Relaxed structures from a DFT study of Ga on Al's site at the threading mixed (a+c) dislocation in AlN (P63mc)

They can include metastable forms and reference structures, such as a clean host or a free molecule. Learned potentials proposed many of the starting structures, and made any amorphous part.

The defect in the dipole's cell (Al335GaN336), relaxed in r2SCAN:
672
Lattice="18.421 -18.8895 1.8583 18.7425 18.8895 -2.6399 0 0 9.9566" pbc="T T T"
N 22.891 11.658 -1.552
N 16.706 11.744 -1.475
Al 27.488 7.235 -1.41
N 19.828 11.699 -1.431
N 15.302 14.506 -1.365
Al 25.937 9.855 -1.273
N 18.462 14.421 -1.254
N 21.55 14.378 -1.287
Al 24.434 7.21 -1.082
Al 13.502 9.942 -1.146
Al 26.068 4.581 -1.044
Al 15.114 7.203 -0.997
Al 22.873 9.874 -1.004
Al 24.458 12.521 -1.025
N 20.38 17.098 -0.982
N 17.295 17.155 -0.975
Al 18.26 7.214 -0.884
Al 21.367 7.203 -0.911
Al 16.655 9.922 -0.942
Al 19.785 9.896 -0.895
Al 15.141 12.659 -0.935
Al 27.891 2.032 -0.766
Al 16.838 4.514 -0.795
Al 19.96 4.518 -0.766
Al 23.038 4.52 -0.84
Al 18.297 12.602 -0.8
Al 21.402 12.571 -0.828
Al 34.487 0.985 -0.651
Al 31.402 1.252 -0.676
Al 24.849 1.85 -0.668
Al 18.685 1.817 -0.574
Al 21.772 1.818 -0.597
Al 16.948 15.335 -0.607
Al 20.061 15.284 -0.583
Al 29.577 -0.486 -0.518
Al 23.594 -0.88 -0.373
Al 26.666 -0.803 -0.378
N 31.873 4.676 -0.306
Al 18.894 18.009 -0.282
Al 25.464 -3.563 -0.097
Al 9.44 0.45 -0.072
Al 33.415 3.705 -0.097
N 30.406 -4.27 0.046
N 7.097 4.414 -0.013
Al 28.655 -3.452 0.134
Al 6.548 0.775 0.053
Al 3.49 0.865 0.058
Al 27.197 -6.242 0.197
Al 13.182 -3.685 0.236
N 28.982 4.642 0.328
N 8.839 7.101 0.309
Al 5.43 3.536 0.388
N 10.377 4.27 0.484
N 27.439 7.25 0.47
N 10.411 9.919 0.466
Al 30.365 -6.133 0.565
N 8.716 -4.67 0.63
Al 8.621 3.432 0.604
N 25.897 9.881 0.612
Al 11.769 -6.376 0.709
Al 30.553 3.871 0.727
Al 7.199 6.207 0.705
N 11.969 7.117 0.659
N 7.17 -7.277 0.788
N 26.054 4.559 0.837
N 24.414 7.211 0.805
N 13.524 9.945 0.771
N 32.631 -1.582 0.902
Al 29.019 6.4 0.886
N 15.129 7.192 0.916
N 22.849 9.889 0.888
N 24.41 12.559 0.863
Al 10.257 -9.023 0.975
Al 10.272 -3.881 0.998
N 13.681 4.41 0.968
Al 10.366 6.124 1.048
N 18.27 7.208 1.02
N 21.366 7.201 0.984
Al 27.472 9.006 1.039
N 16.665 9.926 0.965
N 19.778 9.905 1.005
N 15.156 12.673 0.974
Al 32.224 -3.409 1.09
N 27.94 1.955 1.117
N 16.858 4.494 1.113
N 19.977 4.504 1.134
N 23.047 4.507 1.053
N 18.284 12.621 1.103
N 21.37 12.597 1.068
Al 8.743 -6.418 1.2
N 5.816 -4.577 1.162
N 31.423 1.389 1.22
N 24.875 1.823 1.231
Al 11.941 8.973 1.203
N 34.495 1.034 1.255
N 12.504 1.609 1.332
N 15.61 1.76 1.319
N 18.707 1.799 1.329
N 21.796 1.8 1.304
Al 25.982 6.347 1.308
N 20.012 15.319 1.318
N 16.906 15.358 1.297
N 29.553 -0.528 1.353
Al 27.623 3.745 1.392
Al 13.559 6.257 1.422
Al 24.408 8.985 1.369
Al 13.522 11.782 1.366
N 7.791 -1.971 1.496
N 20.531 -0.91 1.54
N 23.613 -0.901 1.527
N 26.672 -0.837 1.516
Al 12.164 3.437 1.545
Al 22.929 6.305 1.545
Al 15.078 9.022 1.463
Al 22.907 11.652 1.537
N 4.719 -1.838 1.6
N 11.321 -1.334 1.634
N 14.356 -0.998 1.638
N 17.445 -0.921 1.574
Al 34.256 -0.799 1.598
Al 24.617 3.632 1.644
Al 16.716 6.313 1.6
Al 19.84 6.311 1.636
Al 18.221 9.013 1.582
Al 21.331 8.99 1.552
Al 16.692 11.727 1.595
Al 19.826 11.688 1.647
N 18.848 18.05 1.616
N 22.323 -14.389 1.711
N 19.207 -14.339 1.725
Al 7.379 -3.753 1.724
N 22.352 -3.62 1.743
Al 31.315 -0.509 1.747
Al 15.325 3.58 1.721
Al 15.258 14.459 1.689
N 19.251 -3.616 1.761
N 25.484 -3.592 1.81
N 9.413 0.482 1.791
Al 18.454 3.612 1.78
Al 21.552 3.61 1.756
N 33.39 3.784 1.773
Al 18.437 14.393 1.819
Al 21.536 14.355 1.796
Al 18.834 -17.981 1.939
N 16.153 -14.27 1.882
N 20.935 -11.686 1.875
N 24.083 -11.735 1.935
N 22.554 -9.019 1.941
N 20.945 -6.318 1.883
N 24.072 -6.321 1.925
N 16.18 -3.637 1.869
N 6.557 0.815 1.942
Al 23.379 0.917 1.945
Al 26.478 0.997 1.883
Al 29.578 1.385 1.913
N 17.838 -11.645 1.972
N 19.435 -8.992 1.963
N 17.848 -6.31 1.966
Al 4.386 -3.647 1.975
N 28.664 -3.468 2.03
Al 14.131 0.831 2.014
N 3.508 0.894 1.957
Al 17.202 0.895 1.996
Al 20.288 0.904 1.981
Al 33.037 2.003 2.026
N 16.346 -8.981 2.133
N 25.7 -9.025 2.065
N 27.223 -6.259 2.106
N 13.156 -3.761 2.103
Al 17.275 17.119 2.098
Al 20.355 17.071 2.094
Al 20.731 -15.298 2.211
N 14.77 -11.609 2.246
N 14.782 -6.343 2.187
Al 19.025 -1.804 2.215
Al 22.11 -1.801 2.192
Al 25.202 -1.762 2.206
Al 28.295 -1.623 2.209
Al 11.174 0.52 2.179
Al 17.663 -15.259 2.291
Al 15.952 -1.827 2.287
Al 9.485 -1.489 2.332
Al 6.338 -1.021 2.276
Al 3.234 -0.927 2.329
N 5.453 3.571 2.295
Al 22.476 -12.618 2.426
N 13.27 -8.975 2.449
Al 20.822 -4.507 2.385
Al 23.942 -4.497 2.41
Al 12.902 -1.971 2.397
Al 19.376 -12.582 2.451
Al 20.988 -9.903 2.516
Al 19.411 -7.2 2.53
Al 22.513 -7.211 2.502
N 30.41 -6.137 2.482
Al 17.747 -4.507 2.458
N 8.635 3.435 2.494
N 30.417 3.709 2.498
Al 16.321 -12.537 2.64
Al 17.904 -9.879 2.62
Al 24.11 -9.929 2.562
Al 25.653 -7.194 2.61
N 11.718 -6.345 2.588
Al 27.117 -4.411 2.559
Al 8.19 1.591 2.649
N 7.227 6.225 2.614
N 11.728 -11.599 2.667
Al 16.349 -7.204 2.695
Al 14.723 -4.553 2.656
Al 5.107 1.741 2.654
Al 2.024 1.8 2.655
Al 27.25 -9.946 2.757
N 10.146 -3.664 2.769
Al 31.961 4.607 2.807
N 28.96 6.363 2.766
Al 14.843 -9.856 2.88
N 10.207 -8.998 2.856
Al 28.801 -7.119 2.872
N 27.425 8.981 2.923
Al 13.298 -12.485 3.037
Al 13.3 -7.21 3.011
N 32.168 -3.431 2.971
Al 7.1 4.374 3.049
N 10.421 6.125 2.971
N 8.689 -6.365 3.079
Al 11.706 -4.557 3.103
Al 30.431 -4.298 3.074
N 11.975 8.962 3.12
N 25.929 6.314 3.195
Al 11.791 -9.856 3.265
N 27.525 3.673 3.257
N 13.586 6.242 3.333
N 24.37 8.968 3.258
N 13.547 11.791 3.28
Al 10.264 -7.25 3.449
N 12.145 3.448 3.437
Al 29.093 4.619 3.445
N 22.889 6.281 3.439
Al 8.81 7.088 3.369
N 15.096 9.019 3.374
N 21.312 8.983 3.448
N 22.89 11.658 3.427
N 34.219 -0.765 3.49
N 24.553 3.592 3.536
N 16.712 6.3 3.506
N 19.816 6.294 3.536
N 18.219 9.012 3.486
Al 10.382 9.913 3.528
N 16.704 11.746 3.504
N 19.827 11.699 3.547
N 7.28 -3.668 3.591
N 31.293 -0.524 3.618
N 15.303 3.56 3.628
Al 10.424 4.297 3.57
Al 27.488 7.236 3.568
N 15.292 14.51 3.608
Al 8.834 -4.628 3.747
N 18.421 3.586 3.683
N 21.505 3.579 3.655
Al 11.951 7.126 3.719
Al 25.937 9.855 3.706
N 18.46 14.422 3.724
N 21.55 14.378 3.691
N 18.849 -17.949 3.841
N 23.33 0.878 3.846
N 26.43 0.952 3.786
N 29.534 1.328 3.803
Al 13.501 9.944 3.832
Al 7.218 -7.259 3.885
N 4.319 -3.602 3.867
N 14.104 0.797 3.909
N 17.166 0.862 3.895
N 20.244 0.871 3.882
N 33.024 2.051 3.905
Al 26.068 4.581 3.934
Al 24.434 7.21 3.897
Al 32.627 -1.654 3.967
Al 13.658 4.452 4.029
Al 15.113 7.204 3.981
Al 16.654 9.922 4.035
Al 22.873 9.874 3.974
Al 24.458 12.521 3.954
Al 15.136 12.66 4.04
N 20.379 17.098 3.996
N 17.293 17.156 4.003
N 20.748 -15.271 4.114
N 18.983 -1.837 4.114
N 22.071 -1.835 4.093
N 25.168 -1.801 4.107
N 28.255 -1.681 4.103
N 11.155 0.551 4.054
Al 23.037 4.52 4.138
Al 18.26 7.215 4.094
Al 21.367 7.203 4.067
Al 19.785 9.897 4.083
N 17.668 -15.227 4.186
N 15.911 -1.865 4.184
N 9.427 -1.384 4.235
N 6.28 -0.968 4.179
N 3.18 -0.881 4.23
Al 27.891 2.032 4.211
Al 16.837 4.514 4.183
Al 19.96 4.518 4.212
Al 18.297 12.602 4.179
Al 21.402 12.571 4.15
N 19.375 -12.561 4.347
N 22.489 -12.595 4.329
Al 5.829 -4.599 4.259
N 20.792 -4.53 4.285
N 23.925 -4.519 4.317
N 12.883 -2.025 4.276
Al 34.484 0.982 4.326
Al 31.402 1.25 4.3
Al 24.848 1.851 4.31
N 20.982 -9.894 4.416
N 19.386 -7.208 4.426
N 22.504 -7.218 4.406
N 17.704 -4.535 4.352
Al 12.505 1.673 4.402
Al 15.594 1.79 4.393
Al 18.685 1.817 4.405
Al 21.772 1.818 4.382
Al 16.948 15.336 4.37
Al 20.061 15.284 4.395
N 16.305 -12.512 4.526
N 17.883 -9.872 4.513
N 24.12 -9.924 4.469
N 25.662 -7.206 4.523
N 14.662 -4.589 4.54
N 27.111 -4.446 4.472
Al 29.574 -0.485 4.462
N 8.139 1.654 4.54
Al 17.365 -17.038 4.567
N 16.307 -7.216 4.584
Al 7.738 -2.046 4.595
Al 20.51 -0.892 4.617
Al 23.592 -0.88 4.606
Al 26.661 -0.8 4.6
N 1.979 1.842 4.554
N 5.066 1.787 4.553
N 27.277 -9.956 4.674
Al 4.689 -1.87 4.677
Al 11.291 -1.215 4.729
Al 14.343 -0.956 4.714
Al 17.428 -0.897 4.651
N 31.874 4.676 4.673
Al 18.894 18.01 4.697
Al 19.245 -14.373 4.807
Al 22.345 -14.418 4.785
N 14.805 -9.862 4.766
N 28.831 -7.139 4.788
Al 19.237 -3.598 4.84
Al 22.331 -3.601 4.817
N 13.254 -12.501 4.915
N 13.243 -7.237 4.895
Al 25.458 -3.564 4.881
Al 9.439 0.45 4.907
Al 33.415 3.704 4.881
Al 16.213 -14.31 4.974
Al 20.95 -11.699 4.953
Al 24.078 -11.748 5.003
Al 19.446 -8.99 5.044
Al 22.549 -9.016 5.015
Al 17.854 -6.297 5.05
Al 20.938 -6.305 4.961
Al 24.053 -6.305 4.997
N 11.622 -4.636 4.972
N 30.372 -4.289 4.961
Al 16.178 -3.61 4.953
Al 6.548 0.775 5.031
Al 3.489 0.865 5.036
N 7.096 4.414 4.965
Al 17.874 -11.659 5.059
N 11.744 -9.878 5.147
Al 25.679 -9.025 5.132
Al 28.641 -3.454 5.083
Al 16.374 -8.979 5.222
Al 27.193 -6.243 5.174
Al 13.182 -3.685 5.214
Al 14.827 -11.63 5.34
N 10.206 -7.281 5.329
Al 14.804 -6.323 5.281
N 28.983 4.642 5.306
N 8.839 7.1 5.287
Al 5.43 3.536 5.366
N 27.44 7.25 5.448
N 10.409 9.916 5.445
Al 13.314 -8.987 5.543
Al 30.357 -6.129 5.522
N 10.377 4.269 5.463
N 8.716 -4.67 5.608
Al 8.621 3.432 5.582
N 11.969 7.116 5.638
N 25.897 9.881 5.59
Al 11.769 -6.376 5.687
Al 30.554 3.87 5.705
Al 7.198 6.207 5.683
N 13.525 9.944 5.749
Al 11.789 -11.626 5.765
N 7.17 -7.277 5.766
N 26.054 4.56 5.815
N 24.414 7.211 5.783
N 24.41 12.559 5.841
N 32.627 -1.578 5.874
N 13.681 4.41 5.947
Al 29.019 6.4 5.864
N 15.129 7.191 5.894
N 16.665 9.925 5.943
N 22.85 9.889 5.866
Al 10.257 -9.023 5.953
Al 10.272 -3.881 5.976
N 23.046 4.507 6.031
Al 10.366 6.124 6.026
N 18.27 7.208 5.998
N 21.366 7.201 5.963
Al 27.472 9.006 6.017
N 19.779 9.905 5.983
N 21.371 12.597 6.046
N 15.156 12.676 5.952
N 5.816 -4.577 6.14
Al 32.237 -3.398 6.091
N 27.939 1.956 6.095
N 16.858 4.493 6.092
N 19.977 4.504 6.112
N 18.285 12.621 6.081
Al 8.743 -6.418 6.178
N 34.494 1.035 6.232
N 31.423 1.392 6.197
N 24.874 1.824 6.209
Al 11.941 8.973 6.181
N 29.553 -0.524 6.334
N 12.504 1.608 6.311
N 15.61 1.76 6.297
N 18.707 1.798 6.307
N 21.795 1.8 6.283
Al 25.982 6.347 6.286
Al 24.408 8.985 6.347
Al 13.525 11.779 6.344
N 20.015 15.319 6.296
N 16.916 15.359 6.275
Al 27.623 3.746 6.369
Al 13.559 6.257 6.401
Al 15.079 9.021 6.441
N 17.323 -16.997 6.464
N 7.79 -1.971 6.474
N 20.531 -0.91 6.518
N 23.611 -0.901 6.505
N 26.668 -0.832 6.494
Al 12.164 3.437 6.523
Al 22.929 6.306 6.523
Al 21.331 8.99 6.531
Al 22.908 11.652 6.515
N 4.718 -1.838 6.578
N 11.321 -1.334 6.612
N 14.356 -0.998 6.617
N 17.445 -0.921 6.553
Al 34.256 -0.798 6.576
Al 24.617 3.633 6.623
Al 16.717 6.313 6.579
Al 19.84 6.311 6.614
Al 18.222 9.013 6.561
Al 16.693 11.727 6.572
Al 19.826 11.687 6.626
N 18.851 18.05 6.595
N 22.323 -14.389 6.689
N 19.206 -14.34 6.703
Al 7.379 -3.752 6.703
N 19.25 -3.616 6.74
N 22.35 -3.62 6.722
Al 31.314 -0.505 6.727
Al 15.325 3.58 6.7
Al 21.552 3.61 6.735
Al 15.279 14.456 6.68
N 16.179 -3.637 6.847
N 25.479 -3.592 6.789
N 9.413 0.482 6.77
Al 18.454 3.612 6.758
N 33.39 3.785 6.752
Al 18.442 14.393 6.798
Al 21.538 14.355 6.774
Al 18.833 -17.981 6.917
N 16.153 -14.271 6.86
N 20.935 -11.687 6.853
N 24.083 -11.736 6.913
N 19.434 -8.992 6.941
N 22.554 -9.019 6.919
N 17.848 -6.31 6.944
N 20.945 -6.318 6.861
N 24.071 -6.321 6.903
N 6.557 0.815 6.921
N 3.508 0.894 6.935
Al 23.379 0.917 6.923
Al 26.478 1 6.862
Al 29.579 1.39 6.893
N 17.838 -11.645 6.951
N 25.699 -9.026 7.043
Al 4.386 -3.647 6.953
N 28.629 -3.455 6.972
Al 14.131 0.831 6.992
Al 17.202 0.895 6.974
Al 20.288 0.904 6.959
Al 33.037 2.004 7.004
N 16.346 -8.981 7.111
N 27.221 -6.258 7.085
N 13.156 -3.761 7.082
Al 17.28 17.12 7.077
Al 20.357 17.071 7.072
Al 20.731 -15.298 7.189
N 14.771 -11.609 7.224
N 14.782 -6.343 7.166
Al 19.024 -1.804 7.193
Al 22.109 -1.801 7.171
Al 25.2 -1.761 7.184
Al 28.29 -1.616 7.182
Al 11.174 0.52 7.157
Al 17.663 -15.26 7.269
Al 15.952 -1.827 7.265
Al 9.485 -1.489 7.311
Al 6.338 -1.021 7.254
Al 3.234 -0.927 7.308
N 5.453 3.571 7.273
Al 19.376 -12.582 7.429
Al 22.476 -12.618 7.405
N 13.27 -8.975 7.427
N 30.41 -6.171 7.438
Al 17.746 -4.507 7.437
Al 20.821 -4.508 7.363
Al 23.94 -4.497 7.389
Al 12.902 -1.971 7.375
Al 20.987 -9.903 7.494
Al 24.11 -9.929 7.54
Al 19.411 -7.2 7.508
Al 22.513 -7.211 7.48
Al 27.111 -4.41 7.537
N 8.635 3.435 7.472
N 30.417 3.708 7.476
Al 16.321 -12.537 7.618
N 11.728 -11.599 7.645
Al 17.904 -9.879 7.599
Al 25.652 -7.194 7.588
N 11.718 -6.346 7.566
Al 14.723 -4.553 7.634
Al 8.19 1.591 7.628
Al 5.107 1.741 7.632
Al 2.024 1.8 7.633
N 7.227 6.226 7.592
Al 27.249 -9.947 7.736
Al 16.349 -7.204 7.674
N 10.146 -3.664 7.747
N 28.96 6.362 7.745
N 10.207 -8.998 7.834
Al 28.797 -7.123 7.849
Al 31.961 4.607 7.785
Al 14.843 -9.856 7.858
N 10.421 6.125 7.949
N 27.425 8.981 7.901
Al 13.298 -12.485 8.015
Al 13.3 -7.211 7.989
Ga 30.414 -4.283 8.047
N 32.221 -3.396 7.968
Al 7.1 4.375 8.028
N 8.689 -6.365 8.057
Al 11.706 -4.557 8.081
N 11.976 8.962 8.098
Al 11.791 -9.856 8.243
N 27.525 3.672 8.235
N 25.93 6.313 8.173
N 24.37 8.968 8.236
N 13.586 6.242 8.311
Al 8.81 7.089 8.348
N 13.548 11.791 8.262
Al 10.264 -7.25 8.427
N 12.145 3.448 8.415
Al 29.092 4.618 8.423
N 22.889 6.281 8.418
N 15.096 9.019 8.352
N 21.312 8.983 8.427
N 34.226 -0.759 8.468
N 24.553 3.591 8.514
Al 10.424 4.297 8.548
N 16.713 6.299 8.484
N 19.817 6.294 8.515
N 18.22 9.012 8.464
Al 10.384 9.914 8.507
N 7.281 -3.668 8.569
N 31.298 -0.52 8.597
N 15.303 3.56 8.607
N 21.505 3.578 8.634
Al 8.834 -4.628 8.725
N 18.421 3.586 8.662
Al 11.951 7.126 8.698
N 18.849 -17.949 8.819
N 4.321 -3.602 8.845
N 23.331 0.878 8.825
N 26.432 0.951 8.765
N 29.535 1.328 8.782
Al 7.218 -7.259 8.863
N 14.104 0.797 8.887
N 17.167 0.862 8.874
N 20.245 0.871 8.86
N 33.025 2.052 8.885
Al 32.637 -1.642 8.953
N 11.155 0.551 9.032
Al 13.658 4.452 9.007
N 20.748 -15.271 9.092
N 18.984 -1.838 9.093
N 22.073 -1.835 9.072
N 25.171 -1.801 9.086
N 28.262 -1.687 9.08
N 17.668 -15.227 9.164
Al 5.83 -4.599 9.237
N 15.911 -1.865 9.162
N 9.428 -1.384 9.213
N 6.281 -0.967 9.157
N 3.181 -0.881 9.208
N 19.375 -12.561 9.326
N 22.489 -12.595 9.307
N 17.705 -4.535 9.331
N 20.794 -4.529 9.264
N 23.929 -4.519 9.296
N 12.883 -2.025 9.255
N 20.983 -9.894 9.394
N 24.121 -9.923 9.448
N 19.387 -7.208 9.404
N 22.505 -7.218 9.384
Al 12.505 1.673 9.381
Al 15.594 1.79 9.371
Al 17.365 -17.038 9.545
N 16.305 -12.512 9.504
N 17.884 -9.871 9.491
N 25.665 -7.205 9.501
N 14.662 -4.588 9.519
N 27.129 -4.442 9.455
N 8.139 1.654 9.519
N 1.98 1.843 9.532
N 5.066 1.787 9.532
N 16.307 -7.216 9.563
Al 7.738 -2.046 9.573
Al 17.429 -0.897 9.63
Al 20.511 -0.892 9.595
N 27.279 -9.954 9.653
N 14.805 -9.862 9.744
Al 4.689 -1.87 9.656
Al 11.291 -1.215 9.707
Al 14.343 -0.956 9.692
Al 19.245 -14.373 9.785
Al 22.345 -14.418 9.763
N 28.839 -7.132 9.769
Al 19.238 -3.598 9.818
Al 22.333 -3.601 9.796
N 13.254 -12.501 9.893
Al 20.95 -11.699 9.931
N 13.243 -7.237 9.874
Al 20.939 -6.305 9.939
N 11.622 -4.636 9.95
Al 16.179 -3.61 9.932
Al 16.213 -14.31 9.953
Al 17.874 -11.659 10.037
Al 24.078 -11.747 9.982
Al 19.446 -8.99 10.022
Al 22.549 -9.016 9.994
Al 17.854 -6.297 10.028
Al 24.055 -6.305 9.976
N 11.744 -9.879 10.125
Al 25.68 -9.024 10.11
Al 16.374 -8.979 10.2
Al 14.827 -11.631 10.318
N 10.206 -7.281 10.307
Al 14.804 -6.323 10.26
Al 13.314 -8.987 10.522
Al 11.789 -11.626 10.744
N 17.324 -16.995 11.443
